Relaxed surfaces of HfZr4Ge3 (I4/mcm)

Miller indices refer to the conventional cell with roughly a = 10.7 Å, c = 5.4 Å. A slab's termination, or an adsorbate's site, needn't be the most stable one. Unless it was free, the lattice is the bulk crystal's, which may come from another functional.

A (101) slab (18 Ge, 6 Hf and 24 Zr atoms), relaxed in r2SCAN:
48
Lattice="8.0471 0 0 0.9168 7.9948 0 0 0 28.7551" pbc="T T F"
Zr 4.001 0.336 7.755
Ge 8.642 5.311 8.143
Ge 1.483 1.195 8.174
Hf 5.954 5.38 8.232
Zr 2.83 3.605 8.262
Zr 6.973 0.016 8.491
Ge 5.401 2.439 8.815
Zr 2.868 6.532 9.22
Zr 8.023 3.01 9.741
Ge 5.456 7.088 10.32
Zr 3.029 1.524 10.617
Ge 0.483 0.39 10.741
Hf 4.954 4.4 10.688
Zr 8.004 5.93 10.947
Ge 2.204 4.219 11.182
Zr 5.959 1.217 11.537
Zr 3.027 6.753 12.381
Ge 6.775 3.733 12.71
Zr 0.989 2.025 12.992
Hf 4.036 3.592 13.167
Ge 8.519 7.586 13.164
Zr 5.946 6.44 13.315
Ge 3.575 0.886 13.59
Zr 0.961 4.924 14.022
Zr 6.17 1.436 14.733
Ge 3.556 5.473 15.165
Zr 2.102 7.914 15.44
Hf 3.094 2.767 15.588
Ge 7.575 6.768 15.591
Zr 6.141 4.335 15.763
Ge 0.356 2.627 16.045
Zr 5.02 7.601 16.374
Zr 1.171 5.142 17.218
Ge 4.927 2.141 17.573
Zr 7.174 0.43 17.808
Ge 6.647 5.969 18.014
Hf 2.177 1.96 18.067
Zr 4.102 4.835 18.138
Ge 2.591 7.266 18.435
Zr 7.155 3.349 19.014
Zr 5.179 7.823 19.535
Ge 1.73 3.92 19.94
Zr 8.205 6.343 20.264
Hf 1.176 0.98 20.523
Zr 4.3 2.754 20.493
Ge 6.535 1.048 20.613
Ge 5.647 5.164 20.581
Zr 3.129 6.024 21

A (001) slab (24 Ge, 8 Hf and 32 Zr atoms), relaxed in r2SCAN:
64
Lattice="10.7125 0 0 0 10.7125 0 0 0 25.8646" pbc="T T F"
Ge 0 0 7.538
Hf 0 5.356 7.587
Zr 8.421 0.8 8.843
Zr 0.77 2.339 8.815
Zr 9.942 8.374 8.815
Zr 2.292 9.912 8.843
Ge 3.593 1.8 8.945
Ge 8.94 3.607 8.92
Ge 1.773 7.105 8.92
Ge 7.119 8.912 8.945
Zr 6.192 3.015 9.047
Zr 4.52 7.697 9.047
Zr 2.913 4.518 9.099
Zr 7.799 6.194 9.099
Hf 5.356 0 9.928
Ge 5.356 5.356 10.087
Ge 0 0 10.17
Hf 0 5.356 10.227
Zr 2.314 0.876 11.515
Ge 7.041 1.663 11.522
Zr 9.828 2.295 11.532
Zr 0.884 8.418 11.532
Ge 3.672 9.049 11.522
Zr 8.398 9.836 11.515
Zr 4.517 3.061 11.627
Zr 6.196 7.651 11.627
Ge 1.706 3.646 11.663
Zr 7.648 4.495 11.652
Zr 3.065 6.217 11.652
Ge 9.006 7.067 11.663
Ge 0 0 12.892
Hf 5.356 0 12.88
Hf 0 5.356 12.985
Ge 5.356 5.356 12.972
Zr 8.421 0.861 14.213
Ge 3.65 1.71 14.202
Zr 0.839 2.295 14.237
Zr 9.873 8.418 14.237
Ge 7.063 9.002 14.202
Zr 2.292 9.851 14.213
Zr 6.241 3.062 14.333
Ge 9.028 3.693 14.342
Zr 3.042 4.48 14.35
Zr 7.671 6.232 14.35
Ge 1.685 7.019 14.342
Zr 4.472 7.651 14.333
Hf 5.356 0 15.637
Ge 5.356 5.356 15.695
Ge 0 0 15.778
Hf 0 5.356 15.937
Zr 2.443 0.838 16.765
Zr 9.876 2.341 16.818
Zr 0.836 8.371 16.818
Zr 8.269 9.875 16.765
Ge 7.129 1.749 16.944
Ge 1.763 3.556 16.919
Ge 8.949 7.156 16.919
Ge 3.584 8.964 16.944
Zr 4.586 3.017 17.05
Zr 7.648 4.556 17.022
Zr 3.064 6.157 17.022
Zr 6.127 7.695 17.05
Hf 5.356 0 18.278
Ge 5.356 5.356 18.326

A (211) slab (18 Ge, 6 Hf and 24 Zr atoms), relaxed in r2SCAN:
48
Lattice="8.0471 0 0 -2.7503 10.7802 0 0 0 25.3826" pbc="T T F"
Zr 5.655 4.128 7.859
Zr -0.064 9.068 7.902
Ge -0.537 6.18 8.011
Zr 4.868 7.422 8.11
Hf 4.961 0.778 8.249
Ge 2.24 1.086 8.534
Ge 2.634 9.103 9.043
Zr 0.938 3.946 9.067
Zr 5.275 10.369 9.134
Ge 3.474 5.355 9.232
Ge 6.751 2.382 9.735
Hf 3.993 2.664 9.992
Ge -1.373 8.047 10.042
Zr 1.211 6.934 10.245
Zr 6.114 5.352 10.455
Zr 0.305 10.2 10.711
Zr 4.074 7.732 11.133
Zr 0.994 1.838 11.311
Zr 5.955 0.204 11.38
Hf 3.088 4.47 11.805
Ge -2.273 9.859 11.821
Ge 0.374 4.831 12.074
Ge 3.562 1.88 12.636
Zr 6.156 3.185 12.642
Zr -0.859 7.595 12.741
Ge 1.735 8.9 12.746
Ge 4.923 5.949 13.309
Ge 7.569 0.922 13.562
Hf 2.209 6.31 13.577
Zr -0.658 10.576 14.003
Zr 4.302 8.942 14.072
Zr 1.222 3.048 14.249
Zr 4.991 0.58 14.672
Zr -0.817 5.428 14.928
Zr 4.086 3.847 15.138
Ge 6.67 2.733 15.341
Hf 1.304 8.116 15.39
Ge -1.454 8.398 15.648
Zr 0.022 0.411 16.248
Ge 1.823 5.425 16.151
Ge 2.663 1.677 16.34
Zr 4.359 6.834 16.316
Ge 3.057 9.694 16.848
Hf 0.336 10.002 17.134
Zr 0.429 3.359 17.272
Ge 5.834 4.601 17.371
Zr 5.36 1.712 17.48
Zr -0.358 6.653 17.524

A (111) slab (30 Ge, 10 Hf and 40 Zr atoms), relaxed in r2SCAN:
80
Lattice="12.0112 0 0 -2.4569 11.7572 0 0 0 26.0362" pbc="T T F"
Ge 5.643 6.982 7.798
Zr 10.577 4.154 8.398
Zr 0.438 6.394 8.36
Ge 0.647 9.25 8.396
Hf 1.821 3.392 8.549
Ge 7.85 3.378 8.489
Zr 5.09 4.421 8.479
Hf 6.839 9.24 8.509
Ge 4.498 11.013 8.465
Zr -0.94 11.751 8.498
Zr 3.413 8.39 8.725
Zr 9.179 0.943 8.913
Ge 3.848 1.764 8.999
Zr 7.956 6.155 9.106
Zr 10.018 8.522 9.097
Ge -0.307 1.964 9.734
Ge 2.764 5.759 9.782
Zr 2.108 10.96 10.112
Zr 6.437 1.631 10.231
Ge 10.461 6.131 10.531
Zr 8.736 11.058 10.595
Zr 5.228 6.873 10.686
Ge -0.555 10.242 10.747
Ge 6.601 4.392 10.814
Hf 5.481 10.193 10.819
Hf 0.6 4.373 10.858
Zr 0.766 7.795 10.968
Ge 7.607 8.46 11.036
Zr 9.259 3.565 11.067
Zr 1.98 1.254 11.242
Zr 3.902 3.693 11.344
Ge 3.262 8.875 11.829
Ge 8.761 0.877 11.875
Zr 10.058 8.479 12.477
Ge 4.49 1.222 12.631
Zr 8.031 6.126 12.564
Zr 11.257 1.952 12.819
Zr 2.65 6.271 12.903
Ge -1.801 11.256 12.985
Hf 4.168 11.252 12.962
Hf -0.619 5.386 13.074
Ge 5.35 5.382 13.051
Zr 0.898 10.366 13.133
Zr 6.76 2.928 13.217
Ge 1.515 3.658 13.405
Zr 7.529 10.512 13.472
Zr 5.502 8.159 13.56
Ge 9.256 4.004 14.161
Ge 0.286 7.762 14.207
Zr 2.103 1.188 14.692
Zr 4.026 3.626 14.794
Zr 8.757 1.315 14.97
Ge 7.952 8.178 15
Zr 2.783 8.842 15.068
Hf 5.406 0.507 15.178
Ge 11.416 0.488 15.222
Hf 10.079 6.445 15.217
Ge 4.104 6.395 15.289
Zr 6.824 5.58 15.441
Zr -1.68 9.764 15.35
Ge 5.099 10.507 15.505
Zr -0.432 3.249 15.805
Zr 1.441 5.678 15.924
Ge 6.312 2.916 16.302
Ge 0.785 10.878 16.255
Zr 5.541 8.115 16.939
Zr 7.604 10.483 16.93
Ge 2.157 3.116 17.038
Zr 8.838 3.938 17.123
Zr 0.135 8.248 17.311
Hf 4.185 1.488 17.488
Ge 10.167 1.502 17.547
Zr 4.489 4.886 17.538
Hf 8.721 7.397 17.528
Zr 0.916 0.459 17.557
Zr 7.44 0.727 17.638
Ge -0.949 5.624 17.571
Ge 2.902 7.387 17.641
Zr 3.11 10.243 17.676
Ge 9.916 9.656 18.238

A (112) slab (30 Ge, 10 Hf and 40 Zr atoms), relaxed in r2SCAN with the first 29 atoms held:
80
Lattice="8.0471 0 0 0 15.1498 0 0 0 27.7838" pbc="T T F"
Zr 2.115 8.603 11.574
Zr 2.115 14.122 11.574
Ge 7.589 0 12.094
Ge 3.565 1.366 12.094
Ge 3.565 6.209 12.094
Ge 7.589 7.575 12.094
Zr 5.015 8.603 12.614
Zr 5.015 14.122 12.614
Ge 5.845 11.362 12.911
Zr 6.163 2.247 13.025
Zr 6.163 5.328 13.025
Hf 3.107 3.787 13.372
Hf 3.107 11.362 13.372
Zr 0.051 9.822 13.719
Zr 0.051 12.903 13.719
Ge 0.369 3.787 13.833
Zr 1.198 1.028 14.13
Zr 1.198 6.547 14.13
Ge 6.672 0 14.65
Ge 6.672 7.575 14.65
Ge 2.648 8.94 14.65
Ge 2.648 13.784 14.65
Zr 4.099 1.028 15.17
Zr 4.099 6.547 15.17
Ge 4.928 3.787 15.468
Zr 5.246 9.822 15.582
Zr 5.246 12.903 15.582
Hf 2.19 3.787 15.929
Hf 2.19 11.362 15.929
Zr 6.544 14.157 7.784
Ge 7.69 11.551 7.968
Zr 7.954 2.267 8.069
Zr 7.965 5.183 8.147
Hf 5.234 3.709 8.208
Hf 5.044 11.389 8.231
Zr 1.903 9.896 8.742
Ge 2.191 3.734 8.753
Zr 1.997 12.841 8.756
Zr 3.079 1.064 9.149
Zr 3.021 6.431 9.142
Ge 0.508 7.566 9.352
Ge 0.536 15.099 9.358
Ge 4.431 8.878 9.575
Ge 4.513 13.786 9.669
Zr 5.973 1.055 10.106
Zr 5.952 6.516 10.08
Zr 7.072 9.78 10.312
Ge 6.784 3.789 10.414
Zr 7.062 12.91 10.513
Hf 4.055 3.785 10.757
Hf 4.011 11.331 10.798
Zr 0.973 2.205 11.152
Zr 0.969 5.344 11.192
Ge 1.265 11.339 11.285
Zr 7.205 2.251 16.244
Zr 7.188 5.357 16.257
Ge 7.511 11.377 16.476
Zr 0.294 8.612 16.63
Zr 0.292 14.135 16.649
Ge 5.744 0.03 17.202
Ge 1.754 1.361 17.172
Ge 1.727 6.2 17.174
Ge 5.732 7.579 17.233
Zr 3.206 14.073 17.791
Ge 4.075 11.337 17.935
Zr 3.14 8.598 17.987
Zr 4.305 2.281 18.074
Zr 4.283 5.372 18.169
Hf 1.262 3.648 18.609
Ge 6.625 3.868 18.741
Hf 1.191 11.404 18.651
Zr 6.299 9.784 18.811
Zr 6.257 13 18.809
Zr 7.537 6.606 19.148
Zr 7.368 1.117 19.2
Ge 0.783 8.952 19.49
Ge 0.774 13.913 19.507
Ge 5.001 7.52 19.732
Ge 4.857 0.066 19.776
Zr 2.285 0.942 20.039

A (411) slab (30 Ge, 10 Hf and 40 Zr atoms), relaxed in r2SCAN:
80
Lattice="11.1255 0 0 1.1787 11.9532 0 0 0 25.7075" pbc="T T F"
Ge 8.197 6.739 7.541
Hf 7.749 0.558 7.661
Zr 3.178 8.526 7.678
Ge 11.648 9.452 7.773
Zr 5.539 5.605 8.033
Zr 5.925 11.226 8.105
Zr 0.856 3.847 8.159
Zr 8.455 4.133 8.217
Ge 2.951 1.679 8.261
Ge 10.127 1.693 8.283
Zr 8.763 9.382 8.342
Zr 2.36 11.507 8.345
Ge 6.103 8.355 8.489
Ge 2.54 6.092 8.626
Hf 5.709 2.357 8.695
Zr 10.733 6.823 8.732
Hf 3.635 3.784 9.913
Ge 4.162 9.824 9.862
Zr 10.727 11.304 9.902
Ge 6.576 0.141 10.075
Zr 7.842 6.792 10.348
Zr 1.601 8.582 10.302
Zr 0.753 2.018 10.454
Ge 6.255 4.452 10.469
Ge 10.048 4.614 10.516
Zr 4.478 7.083 10.538
Zr 8.404 2.273 10.638
Zr 3.592 0.441 10.754
Ge 9.682 8.912 10.959
Hf 1.577 5.231 11.068
Zr 6.686 9.666 11.118
Ge 2.193 11.225 11.109
Zr 5.607 2.259 12.196
Hf 10.704 6.685 12.239
Ge 10.12 0.712 12.274
Ge 2.618 3.016 12.379
Zr 8.752 11.461 12.637
Zr 3.878 9.643 12.719
Zr 7.864 4.889 12.775
Ge 2.238 7.318 12.824
Ge 6.087 7.496 12.883
Zr 11.587 9.926 12.932
Zr 4.448 5.171 12.988
Zr 10.699 3.354 13.07
Ge 5.707 11.799 13.328
Ge 8.152 2.149 13.434
Zr 1.54 0.602 13.511
Hf 8.747 8.129 13.469
Ge 6.132 3.589 14.598
Zr 1.64 5.148 14.59
Hf 6.748 9.583 14.639
Ge 9.769 5.902 14.748
Zr 3.555 2.42 14.954
Zr 9.868 0.588 15.069
Zr 3.847 7.731 15.169
Ge 9.403 10.2 15.192
Ge 2.07 10.363 15.239
Zr 6.394 0.843 15.253
Zr 6.724 6.232 15.405
Zr 11.609 8.023 15.36
Ge 0.57 2.72 15.633
Zr 8.724 3.511 15.805
Ge 4.164 4.99 15.845
Hf 4.69 11.031 15.794
Hf 1.438 0.504 17.013
Zr 8.718 7.991 16.975
Ge 5.786 8.723 17.081
Ge 2.223 6.459 17.218
Ge 4.196 1.182 17.446
Ge 8.145 1.168 17.424
Zr 5.965 3.307 17.363
Zr 10.688 5.432 17.366
Zr 10.996 10.682 17.49
Zr 7.47 10.968 17.549
Zr 2.401 3.588 17.602
Zr 2.787 9.209 17.675
Ge 7.803 5.362 17.934
Hf 10.523 2.303 18.046
Zr 5.148 6.288 18.029
Ge 11.254 8.075 18.167

A (301) slab (24 Ge, 8 Hf and 32 Zr atoms), relaxed in r2SCAN with the first 24 atoms held:
64
Lattice="10.7125 0 0 5.3563 9.7512 0 0 0 26.6583" pbc="T T F"
Ge 7.069 7.213 11.195
Ge 9 3.883 11.316
Zr 9.85 6.882 11.698
Zr 3.041 0.199 11.976
Ge 5.356 1.807 12.001
Hf 10.713 1.807 12.001
Zr 3.041 3.416 12.027
Zr 4.494 6.484 12.304
Ge 14.356 9.483 12.687
Ge 12.425 6.153 12.808
Zr 11.575 9.152 13.19
Zr 7.672 2.469 13.468
Ge 5.356 4.077 13.493
Hf 10.713 4.077 13.493
Zr 7.672 5.685 13.519
Zr 6.218 8.753 13.796
Ge 1.713 2.001 14.179
Ge 9 8.422 14.3
Zr 4.494 1.67 14.682
Zr 3.041 4.738 14.96
Ge 5.356 6.347 14.985
Hf 10.713 6.347 14.985
Zr 13.753 7.955 15.011
Zr 9.85 1.272 15.288
Ge 10.751 4.635 7.511
Hf 5.109 4.475 7.573
Zr 2.33 3.276 7.711
Zr 13.193 6.345 7.655
Zr 11.717 9.671 8.002
Ge 7.055 2.757 8.338
Ge 14.307 9.096 8.391
Zr 9.847 2.249 8.707
Ge 10.658 7.083 8.819
Zr 8.431 5.314 8.888
Hf 5.394 6.971 8.969
Zr 8.321 8.776 9.069
Zr 4.516 1.988 9.419
Ge 3.65 4.993 9.774
Ge 1.746 1.671 9.895
Zr 11.544 4.658 10.235
Zr 12.996 7.645 10.467
Hf 5.368 9.263 10.501
Ge 10.698 9.257 10.511
Zr 7.707 1.148 10.556
Zr 6.226 4.266 10.801
Ge 9.015 4.263 15.669
Ge 7.068 0.995 15.82
Zr 6.233 3.922 16.142
Zr 7.689 7.042 16.365
Hf 10.757 8.671 16.446
Ge 5.318 8.641 16.516
Zr 2.305 0.592 16.671
Zr 11.529 3.56 16.866
Ge 3.677 3.121 17.12
Ge 12.439 6.483 17.139
Zr 4.462 6.093 17.6
Zr 13.606 9.19 17.881
Hf 5.438 1.334 18.009
Zr 8.451 2.788 17.96
Ge 10.637 1.06 18.135
Zr 9.756 5.954 18.153
Ge 9.052 8.733 18.522
Ge 7.005 5.353 18.609
Zr 6.497 8.139 18.941

A (321) slab (24 Ge, 8 Hf and 32 Zr atoms), relaxed in r2SCAN:
64
Lattice="8.0471 0 0 3.4632 14.8595 0 0 0 24.3807" pbc="T T F"
Ge 3.383 4.527 7.622
Ge 6.736 7.064 7.636
Hf 8.383 14.49 7.82
Ge 2.239 0.125 7.914
Zr 1.086 2.966 7.887
Zr 8.243 9.392 7.936
Zr 6.13 12.057 7.926
Zr 9.209 6.153 8.3
Zr 3.16 10.384 8.532
Zr 6.15 4.586 8.596
Ge 6.731 1.617 8.719
Zr 4.077 7.046 8.821
Ge 5.713 9.343 8.787
Zr 3.476 13.609 8.849
Hf 4.007 1.995 8.892
Ge 8.9 12.164 8.913
Ge 9.782 8.56 10.047
Hf 3.082 4.101 10.303
Ge 4.866 11.577 10.303
Zr 0.993 1.446 10.435
Ge 8.375 4.531 10.446
Zr 7.173 7.428 10.424
Zr 6.537 13.827 10.406
Zr 7.417 10.573 10.838
Zr 9.431 14.684 10.856
Zr 6.125 3.062 11.316
Ge 4.911 5.934 11.304
Zr 4.326 9.008 11.297
Zr 10.33 11.494 11.392
Hf 2.162 6.32 11.553
Ge 3.958 13.749 11.58
Ge 3.552 1.778 11.667
Ge 7.959 13.082 12.714
Ge 7.553 1.111 12.8
Hf 9.349 8.539 12.828
Zr 1.181 3.366 12.989
Zr 7.184 5.852 13.084
Ge 6.6 8.926 13.076
Zr 5.385 11.797 13.065
Zr 2.079 0.175 13.524
Zr 4.093 4.286 13.543
Ge 3.135 10.328 13.934
Zr 10.518 13.413 13.946
Zr 4.974 1.032 13.975
Zr 4.338 7.431 13.956
Ge 6.644 3.283 14.078
Hf 8.429 10.758 14.078
Ge 1.729 6.3 14.333
Zr 8.035 1.25 15.531
Ge 2.61 2.695 15.467
Hf 7.504 12.864 15.489
Ge 5.797 5.517 15.594
Zr 7.434 7.814 15.56
Ge 4.779 13.242 15.662
Zr 8.35 4.475 15.849
Zr 5.36 10.273 15.785
Zr 2.302 8.707 16.081
Zr 3.267 5.467 16.445
Zr 5.38 2.802 16.454
Zr 10.424 11.893 16.494
Ge 9.271 14.735 16.466
Hf 3.127 0.369 16.561
Ge 4.775 7.796 16.745
Ge 8.127 10.333 16.759

A (301) slab (48 Ge, 16 Hf and 64 Zr atoms), relaxed in r2SCAN:
128
Lattice="10.7125 0 0 0 19.5025 0 0 0 26.9869" pbc="T T F"
Ge 0.031 4.644 7.545
Hf 5.072 4.429 7.598
Zr 2.308 3.258 7.724
Zr 2.47 6.315 7.682
Zr 6.497 19.404 7.976
Zr 1.051 9.803 8.054
Ge 7.041 2.715 8.355
Ge 3.586 9.075 8.399
Ge 1.634 12.562 8.378
Ge 9.082 18.923 8.436
Zr 9.837 2.252 8.742
Ge 10.648 7.112 8.797
Zr 4.385 11.883 8.78
Ge 5.305 16.785 8.768
Zr 8.411 5.339 8.913
Zr 3.106 15.053 8.949
Hf 5.363 6.929 8.972
Hf 0.121 16.57 8.961
Zr 2.923 18.438 9.023
Zr 8.285 8.742 9.101
Zr 4.515 1.923 9.415
Zr 9.792 11.877 9.413
Ge 3.629 4.955 9.806
Ge 7.063 11.389 9.81
Ge 1.747 1.662 9.914
Ge 9.065 14.784 9.858
Zr 6.169 14.274 10.039
Zr 7.691 17.26 10.23
Zr 0.823 4.665 10.268
Ge 5.367 18.918 10.431
Zr 2.244 7.655 10.484
Hf 5.359 9.211 10.523
Ge 10.652 9.336 10.493
Hf 0.065 18.983 10.52
Zr 7.712 1.078 10.565
Zr 2.326 10.897 10.632
Zr 6.205 4.209 10.798
Zr 0.902 14.013 10.861
Ge 1.744 16.906 11.139
Ge 7.084 7.157 11.158
Ge 8.991 3.864 11.293
Ge 3.665 13.625 11.282
Zr 4.522 16.537 11.583
Zr 9.866 6.907 11.662
Zr 3.053 0.098 11.897
Ge 5.366 1.75 12.027
Hf 10.708 1.792 12.022
Zr 8.36 9.965 11.96
Hf 5.331 11.531 11.962
Ge 10.684 11.593 12.039
Zr 8.341 13.224 12.038
Zr 3.009 3.361 12.061
Zr 4.484 6.451 12.283
Zr 9.854 16.319 12.3
Ge 3.649 9.437 12.714
Ge 7.066 15.914 12.725
Ge 9.035 19.202 12.708
Ge 1.682 6.158 12.838
Zr 6.246 18.804 13.121
Zr 0.849 9.17 13.186
Zr 7.708 2.41 13.452
Ge 5.357 4.024 13.486
Hf 10.707 4.064 13.52
Zr 7.685 5.656 13.497
Zr 2.329 12.249 13.49
Hf 5.351 13.841 13.466
Ge 0.001 13.881 13.501
Zr 2.352 15.495 13.535
Zr 6.205 8.736 13.801
Zr 0.89 18.603 13.866
Ge 7.038 11.747 14.149
Ge 1.71 1.991 14.261
Ge 9.005 8.469 14.273
Ge 3.679 18.205 14.279
Zr 4.498 1.586 14.687
Zr 9.84 11.455 14.704
Zr 2.985 4.681 14.949
Ge 5.328 6.312 14.948
Zr 8.365 14.544 14.926
Hf 10.687 6.374 15.025
Zr 3.003 7.94 15.027
Hf 5.352 16.113 14.965
Ge 0.01 16.155 14.96
Zr 8.41 17.807 15.09
Zr 4.51 10.998 15.325
Zr 9.878 1.368 15.404
Ge 9.021 4.28 15.705
Ge 3.635 14.041 15.694
Ge 7.1 1 15.848
Ge 1.728 10.748 15.829
Zr 6.258 3.892 16.125
Zr 0.849 13.696 16.189
Zr 7.682 7.008 16.355
Zr 2.356 16.827 16.421
Ge 5.296 8.569 16.493
Hf 0.003 8.694 16.463
Zr 7.6 10.25 16.503
Hf 5.421 18.425 16.466
Ge 0.011 18.49 16.555
Zr 6.179 13.241 16.718
Zr 2.335 0.645 16.757
Zr 0.812 3.631 16.948
Ge 3.709 3.121 17.128
Ge 7.103 16.244 17.073
Ge 1.707 6.516 17.177
Ge 8.985 12.951 17.181
Zr 4.436 6.028 17.573
Zr 9.871 15.982 17.572
Zr 2.929 9.163 17.886
Hf 5.478 1.335 18.026
Zr 8.462 2.852 18.038
Hf 0.007 10.976 18.015
Zr 8.279 18.97 17.964
Zr 3.055 12.566 18.074
Ge 10.661 1.12 18.219
Zr 9.741 6.022 18.206
Ge 5.292 10.794 18.19
Zr 4.481 15.654 18.245
Ge 6.99 5.344 18.609
Ge 8.943 8.83 18.588
Ge 1.684 15.19 18.632
Ge 3.725 18.485 18.551
Zr 6.407 8.102 18.933
Zr 1.14 18.004 19.011
Zr 7.826 11.591 19.305
Zr 7.664 14.647 19.263
Ge 5.387 13.261 19.442
Hf 10.428 13.476 19.389

A (110) slab (24 Ge, 8 Hf and 32 Zr atoms), relaxed in r2SCAN:
64
Lattice="5.4323 0 0 0 15.1498 0 0 0 30.1498" pbc="T T F"
Ge 2.716 8.901 7.68
Hf 1.411 11.362 7.726
Hf 4.021 11.362 7.726
Ge 2.716 13.823 7.68
Zr 0 8.637 8.938
Zr 0 14.087 8.938
Zr 2.716 1.012 9.08
Zr 2.716 6.563 9.08
Ge 2.716 3.787 9.694
Ge 0 11.362 10.028
Zr 0 2.198 10.251
Zr 0 5.377 10.251
Zr 2.716 9.841 10.36
Zr 2.716 12.884 10.36
Ge 1.34 7.594 11.273
Ge 4.092 7.594 11.273
Ge 1.34 15.131 11.273
Ge 4.092 15.131 11.273
Zr 2.716 2.252 12.22
Zr 2.716 5.323 12.22
Zr 0 9.821 12.389
Zr 0 12.903 12.389
Ge 0 3.787 12.577
Ge 2.716 11.362 12.748
Zr 0 1.025 13.529
Zr 0 6.55 13.529
Zr 2.716 8.61 13.547
Zr 2.716 14.115 13.547
Ge 2.716 1.372 15.028
Hf 1.357 3.787 14.988
Hf 4.075 3.787 14.988
Ge 2.716 6.203 15.028
Ge 0 8.947 15.122
Ge 0 13.778 15.122
Hf 1.359 11.362 15.162
Hf 4.074 11.362 15.162
Zr 0 1.035 16.603
Zr 0 6.54 16.603
Zr 2.716 8.6 16.62
Zr 2.716 14.125 16.62
Ge 0 3.787 17.402
Ge 2.716 11.362 17.572
Zr 2.716 2.247 17.761
Zr 2.716 5.328 17.761
Zr 0 9.827 17.929
Zr 0 12.898 17.929
Ge 1.376 0.019 18.877
Ge 4.057 0.019 18.877
Ge 1.376 7.556 18.877
Ge 4.057 7.556 18.877
Zr 0 2.266 19.79
Zr 0 5.309 19.79
Zr 2.716 9.773 19.898
Zr 2.716 12.951 19.898
Ge 2.716 3.787 20.122
Ge 0 11.362 20.456
Zr 0 8.587 21.07
Zr 0 14.138 21.07
Zr 2.716 1.062 21.212
Zr 2.716 6.512 21.212
Hf 1.305 3.787 22.424
Hf 4.127 3.787 22.424
Ge 0 1.326 22.47
Ge 0 6.248 22.47
